Relaxed structures from a DFT study of a neutral Pb atom on Si's site in H-covered Si(110)

They can include metastable forms and reference structures, such as a clean host or a free molecule. Learned potentials proposed many of the starting structures, and made any amorphous part.

A slab (H24PbSi107), relaxed in r2SCAN+rVV10 with the first 24 atoms held:
132
Lattice="11.5311 0 0 0 10.8716 0 0 0 30" pbc="T T F"
H 0 0.499 6
H 3.844 0.499 6
H 7.687 0.499 6
H 1.922 3.578 6
H 5.766 3.578 6
H 9.609 3.578 6
H 0 5.934 6
H 3.844 5.934 6
H 7.687 5.934 6
H 1.922 9.014 6
H 5.766 9.014 6
H 9.609 9.014 6
Si 0 1.359 7.217
Si 3.844 1.359 7.217
Si 7.687 1.359 7.217
Si 1.922 2.718 7.217
Si 5.766 2.718 7.217
Si 9.609 2.718 7.217
Si 0 6.795 7.217
Si 3.844 6.795 7.217
Si 7.687 6.795 7.217
Si 1.922 8.154 7.217
Si 5.766 8.154 7.217
Si 9.609 8.154 7.217
Si 0 -0.001 9.13
Si 3.844 0 9.131
Si 7.687 0 9.131
Si 1.922 4.077 9.13
Si 5.766 4.077 9.131
Si 9.609 4.077 9.13
Si 0 5.435 9.13
Si 3.844 5.435 9.13
Si 7.687 5.435 9.13
Si 1.922 9.514 9.13
Si 5.766 9.514 9.13
Si 9.609 9.514 9.13
Si 0 1.359 11.048
Si 1.922 2.718 11.049
Si 9.609 2.718 11.049
Si 0 6.795 11.048
Si 3.844 6.795 11.048
Si 7.687 6.795 11.048
Si 1.922 8.153 11.048
Si 5.765 8.154 11.049
Si 9.609 8.153 11.048
Si 3.844 1.359 11.052
Si 7.687 1.359 11.052
Si 5.765 2.718 11.051
Si 0 0 12.969
Si 3.844 -0.001 12.974
Si 7.687 -0.001 12.974
Si 1.923 4.078 12.97
Si 5.765 4.076 12.973
Si 9.608 4.078 12.969
Si 0 5.437 12.97
Si 3.845 5.437 12.97
Si 7.686 5.437 12.97
Si 1.922 9.512 12.969
Si 5.765 9.511 12.972
Si 9.609 9.512 12.969
Si 0 1.363 14.886
Si 3.845 1.357 14.898
Si 7.686 1.357 14.898
Si 1.925 2.717 14.889
Si 5.765 2.718 14.897
Si 9.606 2.717 14.889
Si 0 6.795 14.892
Si 3.845 6.794 14.892
Si 7.686 6.794 14.892
Si 1.923 8.154 14.891
Si 5.765 8.155 14.896
Si 9.608 8.154 14.891
Si 0 0.007 16.806
Si 3.845 0.004 16.826
Si 7.686 0.005 16.827
Si 1.925 4.073 16.811
Si 5.765 4.07 16.824
Si 9.605 4.073 16.811
Si 0 5.425 16.805
Si 3.846 5.434 16.814
Si 7.685 5.434 16.814
Si 1.919 9.519 16.808
Si 5.766 9.516 16.818
Si 9.612 9.519 16.808
Si 0 1.358 18.731
Si 1.922 2.716 18.735
Si 9.609 2.716 18.735
Si 0 6.777 18.723
Si 3.838 6.806 18.724
Si 7.693 6.806 18.724
Si 1.91 8.147 18.716
Si 9.621 8.147 18.716
Si 5.766 8.16 18.741
Si 3.844 1.361 18.757
Si 7.687 1.361 18.757
Si 5.766 2.723 18.762
Si 5.766 4.137 20.644
Si 0 5.424 20.649
Si 3.834 5.46 20.646
Si 7.697 5.46 20.646
Si 1.91 9.49 20.639
Si 9.621 9.49 20.639
Si 0 10.863 20.645
Si 1.929 4.074 20.652
Si 9.602 4.074 20.652
Si 5.766 9.511 20.671
Si 3.827 10.85 20.664
Si 7.704 10.85 20.665
Si 3.659 1.222 22.642
Si 7.872 1.222 22.643
Si 0 1.362 22.551
Si 1.887 2.708 22.562
Si 9.645 2.708 22.562
Si 0 6.784 22.56
Si 3.837 6.808 22.568
Si 7.694 6.808 22.569
Si 1.91 8.138 22.561
Si 5.766 8.142 22.579
Si 9.621 8.138 22.561
Pb 5.766 2.71 22.865
H 3.505 0.297 23.804
H 8.027 0.296 23.804
H 0 0.499 23.772
H 1.895 3.566 23.786
H 9.637 3.567 23.786
H 0 5.91 23.773
H 3.83 5.92 23.771
H 7.701 5.92 23.771
H 1.889 9.016 23.77
H 5.765 9.019 23.79
H 9.642 9.016 23.77
H 5.766 3.76 24.291

A slab (H24PbSi107), relaxed in r2SCAN+rVV10 with the first 24 atoms held:
132
Lattice="11.5311 0 0 0 10.8716 0 0 0 30" pbc="T T F"
H 0 0.499 6
H 3.844 0.499 6
H 7.687 0.499 6
H 1.922 3.578 6
H 5.766 3.578 6
H 9.609 3.578 6
H 0 5.934 6
H 3.844 5.934 6
H 7.687 5.934 6
H 1.922 9.014 6
H 5.766 9.014 6
H 9.609 9.014 6
Si 0 1.359 7.217
Si 3.844 1.359 7.217
Si 7.687 1.359 7.217
Si 1.922 2.718 7.217
Si 5.766 2.718 7.217
Si 9.609 2.718 7.217
Si 0 6.795 7.217
Si 3.844 6.795 7.217
Si 7.687 6.795 7.217
Si 1.922 8.154 7.217
Si 5.766 8.154 7.217
Si 9.609 8.154 7.217
Si 0 0 9.13
Si 1.922 4.078 9.131
Si 5.766 4.079 9.128
Si 9.609 4.078 9.131
Si 0 5.435 9.13
Si 3.844 5.436 9.132
Si 7.687 5.436 9.132
Si 1.922 9.513 9.13
Si 5.766 9.513 9.13
Si 9.609 9.514 9.13
Si 3.844 10.87 9.13
Si 7.687 10.87 9.13
Si 0 1.359 11.049
Si 3.844 1.358 11.049
Si 7.687 1.358 11.049
Si 1.923 2.717 11.049
Si 5.766 2.718 11.045
Si 9.608 2.717 11.049
Si 0 6.795 11.049
Si 1.921 8.154 11.049
Si 9.61 8.154 11.049
Si 3.844 6.797 11.052
Si 7.687 6.797 11.052
Si 5.766 8.155 11.051
Si 0 0.002 12.971
Si 3.844 0.001 12.972
Si 7.687 0.001 12.972
Si 1.925 4.077 12.969
Si 5.766 4.077 12.963
Si 9.606 4.077 12.969
Si 0 5.43 12.967
Si 3.845 5.438 12.975
Si 7.686 5.438 12.975
Si 1.922 9.512 12.97
Si 5.766 9.513 12.974
Si 9.609 9.513 12.97
Si 0 1.371 14.887
Si 3.844 1.359 14.895
Si 7.687 1.359 14.895
Si 1.925 2.723 14.894
Si 5.766 2.722 14.884
Si 9.606 2.723 14.894
Si 0 6.785 14.887
Si 3.844 6.794 14.902
Si 7.687 6.794 14.902
Si 1.915 8.147 14.888
Si 9.616 8.147 14.888
Si 5.766 8.154 14.897
Si 0 0.024 16.81
Si 1.923 4.082 16.817
Si 5.766 4.076 16.809
Si 9.609 4.082 16.817
Si 0 5.439 16.817
Si 3.843 5.438 16.83
Si 7.688 5.438 16.83
Si 1.902 9.514 16.8
Si 5.766 9.511 16.819
Si 9.629 9.514 16.8
Si 3.828 10.853 16.805
Si 7.703 10.853 16.805
Si 5.765 2.627 18.649
Si 3.824 1.335 18.721
Si 7.707 1.335 18.721
Si 0 1.386 18.736
Si 1.93 2.737 18.745
Si 9.601 2.737 18.745
Si 0 6.791 18.743
Si 3.828 6.821 18.74
Si 7.703 6.821 18.74
Si 1.906 8.171 18.728
Si 5.766 8.159 18.746
Si 9.625 8.171 18.728
Si 0 0.03 20.653
Si 3.839 0 20.658
Si 7.692 0 20.658
Si 1.905 4.09 20.678
Si 9.626 4.09 20.678
Si 0 5.436 20.673
Si 3.699 5.569 20.713
Si 7.832 5.569 20.713
Si 1.909 9.527 20.653
Si 5.765 9.521 20.661
Si 9.622 9.527 20.653
Pb 5.765 4.017 20.856
Si 0 1.389 22.572
Si 1.935 2.715 22.586
Si 9.597 2.715 22.586
Si 0 6.819 22.576
Si 3.798 6.9 22.631
Si 7.732 6.901 22.631
Si 1.876 8.222 22.607
Si 5.765 8.185 22.591
Si 9.655 8.222 22.607
Si 3.771 1.248 22.652
Si 7.76 1.248 22.653
Si 5.766 2.425 22.936
H 3.54 0.278 23.768
H 7.991 0.279 23.769
H 0 0.508 23.78
H 1.935 3.581 23.805
H 9.596 3.581 23.805
H 0 5.956 23.798
H 3.804 5.99 23.817
H 7.726 5.99 23.818
H 1.78 9.128 23.791
H 5.765 9.091 23.782
H 9.751 9.128 23.791
H 5.766 3.238 24.189

A slab (H24PbSi107), relaxed in r2SCAN+rVV10 with the first 24 atoms held:
132
Lattice="11.5311 0 0 0 10.8716 0 0 0 30" pbc="T T F"
H 0 0.499 6
H 3.844 0.499 6
H 7.687 0.499 6
H 1.922 3.578 6
H 5.766 3.578 6
H 9.609 3.578 6
H 0 5.934 6
H 3.844 5.934 6
H 7.687 5.934 6
H 1.922 9.014 6
H 5.766 9.014 6
H 9.609 9.014 6
Si 0 1.359 7.217
Si 3.844 1.359 7.217
Si 7.687 1.359 7.217
Si 1.922 2.718 7.217
Si 5.766 2.718 7.217
Si 9.609 2.718 7.217
Si 0 6.795 7.217
Si 3.844 6.795 7.217
Si 7.687 6.795 7.217
Si 1.922 8.154 7.217
Si 5.766 8.154 7.217
Si 9.609 8.154 7.217
Si 0 0 9.131
Si 1.923 4.079 9.13
Si 5.766 4.081 9.123
Si 9.608 4.079 9.13
Si 0 5.436 9.131
Si 3.844 5.437 9.131
Si 7.688 5.437 9.131
Si 1.921 9.512 9.131
Si 5.766 9.511 9.132
Si 9.61 9.512 9.131
Si 3.844 10.869 9.131
Si 7.687 10.869 9.131
Si 0 1.367 11.045
Si 3.845 1.357 11.05
Si 7.686 1.357 11.05
Si 1.926 2.717 11.048
Si 5.765 2.717 11.032
Si 9.605 2.717 11.048
Si 0 6.793 11.052
Si 3.843 6.795 11.054
Si 7.688 6.795 11.054
Si 1.921 8.154 11.051
Si 5.765 8.154 11.055
Si 9.61 8.154 11.051
Si 5.765 4.072 12.948
Si 0 0.014 12.967
Si 3.843 0.003 12.978
Si 7.688 0.003 12.978
Si 1.925 4.069 12.973
Si 9.606 4.069 12.973
Si 0 5.419 12.966
Si 3.843 5.435 12.976
Si 7.688 5.435 12.976
Si 1.914 9.522 12.968
Si 5.766 9.515 12.977
Si 9.617 9.522 12.968
Si 0 1.353 14.904
Si 3.841 1.356 14.907
Si 7.69 1.356 14.906
Si 1.92 2.714 14.901
Si 5.766 2.718 14.865
Si 9.611 2.714 14.901
Si 0 6.767 14.887
Si 3.825 6.819 14.885
Si 7.706 6.819 14.885
Si 1.896 8.151 14.877
Si 5.766 8.157 14.9
Si 9.635 8.151 14.877
Si 5.766 4.195 16.676
Si 1.927 4.068 16.826
Si 9.604 4.068 16.826
Si 0 5.424 16.827
Si 3.819 5.473 16.806
Si 7.712 5.473 16.806
Si 1.903 9.478 16.815
Si 5.766 9.504 16.832
Si 9.628 9.478 16.815
Si 3.818 10.83 16.807
Si 7.713 10.83 16.807
Si 0 10.867 16.832
Si 3.681 1.226 18.76
Si 7.85 1.226 18.76
Si 0 1.363 18.756
Si 1.9 2.716 18.758
Pb 5.766 2.734 18.808
Si 9.631 2.716 18.758
Si 0 6.775 18.757
Si 3.848 6.786 18.768
Si 7.683 6.786 18.768
Si 1.919 8.139 18.762
Si 5.766 8.148 18.757
Si 9.612 8.139 18.762
Si 1.931 4.069 20.689
Si 9.6 4.069 20.689
Si 0 5.419 20.682
Si 3.817 5.486 20.739
Si 7.714 5.485 20.739
Si 1.895 9.473 20.708
Si 5.765 9.507 20.675
Si 9.636 9.473 20.708
Si 3.811 10.822 20.706
Si 7.72 10.822 20.706
Si 0 10.868 20.677
Si 5.765 4.21 20.936
Si 3.836 1.35 22.598
Si 7.695 1.35 22.598
Si 0 1.359 22.591
Si 1.922 2.7 22.597
Si 9.609 2.7 22.597
Si 0 6.751 22.62
Si 3.818 6.858 22.642
Si 7.713 6.858 22.642
Si 1.874 8.149 22.644
Si 9.657 8.149 22.644
Si 5.765 8.171 22.608
Si 5.765 2.688 22.715
H 0 0.486 23.805
H 3.813 0.467 23.805
H 7.718 0.467 23.805
H 1.924 3.574 23.81
H 9.607 3.573 23.81
H 0 5.853 23.815
H 3.844 5.956 23.836
H 7.687 5.956 23.836
H 1.813 9.055 23.831
H 5.765 9.077 23.797
H 9.718 9.055 23.831
H 5.765 3.391 24.035

A slab (H24PbSi107), relaxed in r2SCAN+rVV10 with the first 24 atoms held:
132
Lattice="11.5311 0 0 0 10.8716 0 0 0 30" pbc="T T F"
H 0 0.499 6
H 3.844 0.499 6
H 7.687 0.499 6
H 1.922 3.578 6
H 5.766 3.578 6
H 9.609 3.578 6
H 0 5.934 6
H 3.844 5.934 6
H 7.687 5.934 6
H 1.922 9.014 6
H 5.766 9.014 6
H 9.609 9.014 6
Si 0 1.359 7.217
Si 3.844 1.359 7.217
Si 7.687 1.359 7.217
Si 1.922 2.718 7.217
Si 5.766 2.718 7.217
Si 9.609 2.718 7.217
Si 0 6.795 7.217
Si 3.844 6.795 7.217
Si 7.687 6.795 7.217
Si 1.922 8.154 7.217
Si 5.766 8.154 7.217
Si 9.609 8.154 7.217
Si 0 0.001 9.133
Si 3.842 -0.001 9.132
Si 7.689 -0.001 9.132
Si 1.925 4.078 9.129
Si 5.766 4.082 9.116
Si 9.606 4.078 9.129
Si 0 5.429 9.127
Si 3.844 5.438 9.132
Si 7.687 5.438 9.132
Si 1.921 9.512 9.132
Si 5.766 9.512 9.134
Si 9.61 9.512 9.132
Si 0 1.376 11.045
Si 5.766 2.721 11.023
Si 0 6.781 11.047
Si 1.913 8.145 11.047
Si 9.618 8.145 11.047
Si 3.843 1.36 11.053
Si 7.688 1.36 11.053
Si 1.925 2.725 11.052
Si 9.606 2.725 11.052
Si 3.843 6.794 11.058
Si 7.689 6.794 11.058
Si 5.766 8.151 11.056
Si 5.766 4.076 12.936
Si 0 0.03 12.967
Si 1.92 4.079 12.98
Si 9.611 4.079 12.98
Si 0 5.441 12.983
Si 3.841 5.438 12.986
Si 7.691 5.438 12.985
Si 1.896 9.516 12.956
Si 5.766 9.51 12.979
Si 9.636 9.516 12.956
Si 3.825 10.848 12.961
Si 7.707 10.848 12.961
Si 5.766 2.596 14.741
Si 3.818 1.321 14.882
Si 7.713 1.321 14.882
Si 0 1.369 14.911
Si 1.926 2.727 14.907
Si 9.605 2.727 14.907
Si 0 6.8 14.91
Si 3.816 6.838 14.885
Si 7.715 6.838 14.885
Si 1.902 8.19 14.893
Si 5.766 8.162 14.912
Si 9.63 8.19 14.893
Si 0 0.015 16.843
Si 3.847 0.006 16.843
Si 7.685 0.006 16.843
Si 1.897 4.081 16.839
Si 9.634 4.081 16.839
Si 0 5.438 16.839
Si 3.679 5.573 16.841
Si 7.853 5.573 16.84
Si 1.919 9.522 16.844
Si 5.766 9.516 16.838
Si 9.612 9.522 16.844
Pb 5.766 4.073 16.855
Si 3.819 1.319 18.805
Si 7.712 1.319 18.805
Si 0 1.368 18.773
Si 1.927 2.724 18.77
Si 9.604 2.725 18.77
Si 0 6.801 18.767
Si 3.817 6.84 18.795
Si 7.714 6.84 18.795
Si 1.901 8.191 18.796
Si 5.766 8.164 18.765
Si 9.63 8.191 18.796
Si 5.766 2.595 18.969
Si 0 0.035 20.721
Si 1.922 4.08 20.69
Si 9.609 4.08 20.69
Si 0 5.438 20.686
Si 3.842 5.437 20.691
Si 7.689 5.437 20.691
Si 1.892 9.515 20.735
Si 5.766 9.511 20.697
Si 9.64 9.515 20.735
Si 3.822 10.846 20.725
Si 7.709 10.846 20.725
Si 5.766 4.074 20.78
Si 0 1.403 22.628
Si 3.839 1.366 22.623
Si 7.692 1.366 22.623
Si 1.93 2.729 22.613
Si 9.601 2.729 22.613
Si 0 6.769 22.621
Si 3.841 6.8 22.606
Si 7.69 6.8 22.606
Si 1.907 8.126 22.629
Si 5.766 8.139 22.604
Si 9.624 8.126 22.629
Si 5.766 2.708 22.688
H 0 0.522 23.835
H 3.81 0.494 23.838
H 7.722 0.494 23.838
H 1.947 3.618 23.815
H 9.584 3.618 23.815
H 0 5.872 23.817
H 3.85 5.917 23.813
H 7.681 5.917 23.813
H 1.907 8.991 23.848
H 5.766 9.017 23.814
H 9.624 8.991 23.848
H 5.766 3.512 23.949

A slab (H24PbSi107), relaxed in r2SCAN+rVV10 with the first 24 atoms held:
132
Lattice="11.5311 0 0 0 10.8716 0 0 0 30" pbc="T T F"
H 0 0.499 6
H 3.844 0.499 6
H 7.687 0.499 6
H 1.922 3.578 6
H 5.766 3.578 6
H 9.609 3.578 6
H 0 5.934 6
H 3.844 5.934 6
H 7.687 5.934 6
H 1.922 9.014 6
H 5.766 9.014 6
H 9.609 9.014 6
Si 0 1.359 7.217
Si 3.844 1.359 7.217
Si 7.687 1.359 7.217
Si 1.922 2.718 7.217
Si 5.766 2.718 7.217
Si 9.609 2.718 7.217
Si 0 6.795 7.217
Si 3.844 6.795 7.217
Si 7.687 6.795 7.217
Si 1.922 8.154 7.217
Si 5.766 8.154 7.217
Si 9.609 8.154 7.217
Si 0 0.022 9.134
Si 1.919 4.079 9.135
Si 5.766 4.083 9.107
Si 9.612 4.079 9.135
Si 0 5.442 9.139
Si 3.839 5.44 9.141
Si 7.692 5.44 9.141
Si 1.9 9.518 9.121
Si 5.766 9.511 9.136
Si 9.631 9.518 9.121
Si 3.826 10.85 9.12
Si 7.705 10.85 9.12
Si 5.765 2.599 10.905
Si 3.819 1.323 11.039
Si 7.712 1.323 11.039
Si 3.816 6.838 11.041
Si 7.716 6.838 11.041
Si 0 1.372 11.068
Si 1.927 2.728 11.063
Si 9.604 2.728 11.063
Si 0 6.797 11.067
Si 1.902 8.187 11.051
Si 5.766 8.161 11.067
Si 9.63 8.187 11.051
Si 0 0.017 12.998
Si 3.846 0.005 12.997
Si 7.685 0.005 12.997
Si 1.897 4.081 12.997
Pb 5.766 4.076 13.014
Si 9.635 4.081 12.997
Si 0 5.438 12.998
Si 3.678 5.573 12.998
Si 7.854 5.573 12.998
Si 1.918 9.522 12.999
Si 5.766 9.515 12.995
Si 9.613 9.522 12.999
Si 0 1.369 14.929
Si 1.927 2.726 14.93
Si 9.604 2.726 14.93
Si 0 6.8 14.928
Si 5.766 8.162 14.923
Si 3.818 1.319 14.959
Si 7.714 1.319 14.959
Si 3.815 6.84 14.954
Si 7.716 6.84 14.954
Si 1.901 8.191 14.95
Si 9.63 8.191 14.95
Si 5.766 2.592 15.118
Si 0 0.03 16.874
Si 1.921 4.079 16.858
Si 5.766 4.076 16.919
Si 9.611 4.079 16.857
Si 0 5.441 16.855
Si 3.841 5.438 16.854
Si 7.69 5.438 16.853
Si 1.895 9.516 16.888
Si 5.766 9.509 16.857
Si 9.636 9.516 16.888
Si 3.825 10.847 16.881
Si 7.707 10.847 16.881
Si 0 1.378 18.794
Si 3.844 1.361 18.788
Si 7.688 1.361 18.788
Si 1.926 2.727 18.787
Si 5.766 2.725 18.836
Si 9.605 2.727 18.787
Si 0 6.778 18.794
Si 3.844 6.79 18.783
Si 7.688 6.79 18.783
Si 1.913 8.142 18.795
Si 5.766 8.15 18.779
Si 9.618 8.142 18.795
Si 0 0.004 20.705
Si 3.842 0 20.707
Si 7.689 0 20.707
Si 1.927 4.077 20.713
Si 9.604 4.077 20.713
Si 0 5.427 20.715
Si 3.845 5.439 20.714
Si 7.686 5.439 20.713
Si 1.92 9.512 20.709
Si 5.766 9.513 20.698
Si 9.612 9.512 20.709
Si 5.766 4.077 20.753
Si 0 1.366 22.619
Si 3.843 1.358 22.625
Si 7.689 1.359 22.625
Si 1.925 2.705 22.621
Si 9.607 2.705 22.621
Si 0 6.803 22.621
Si 3.843 6.813 22.62
Si 7.689 6.813 22.62
Si 1.918 8.15 22.623
Si 5.766 8.153 22.614
Si 9.613 8.15 22.623
Si 5.766 2.701 22.656
H 0 0.491 23.832
H 3.832 0.478 23.834
H 7.699 0.478 23.834
H 1.924 3.58 23.834
H 9.608 3.58 23.834
H 0 5.932 23.836
H 3.846 5.937 23.832
H 7.685 5.937 23.832
H 1.914 9.023 23.837
H 5.766 9.034 23.823
H 9.618 9.023 23.837
H 5.766 3.547 23.888
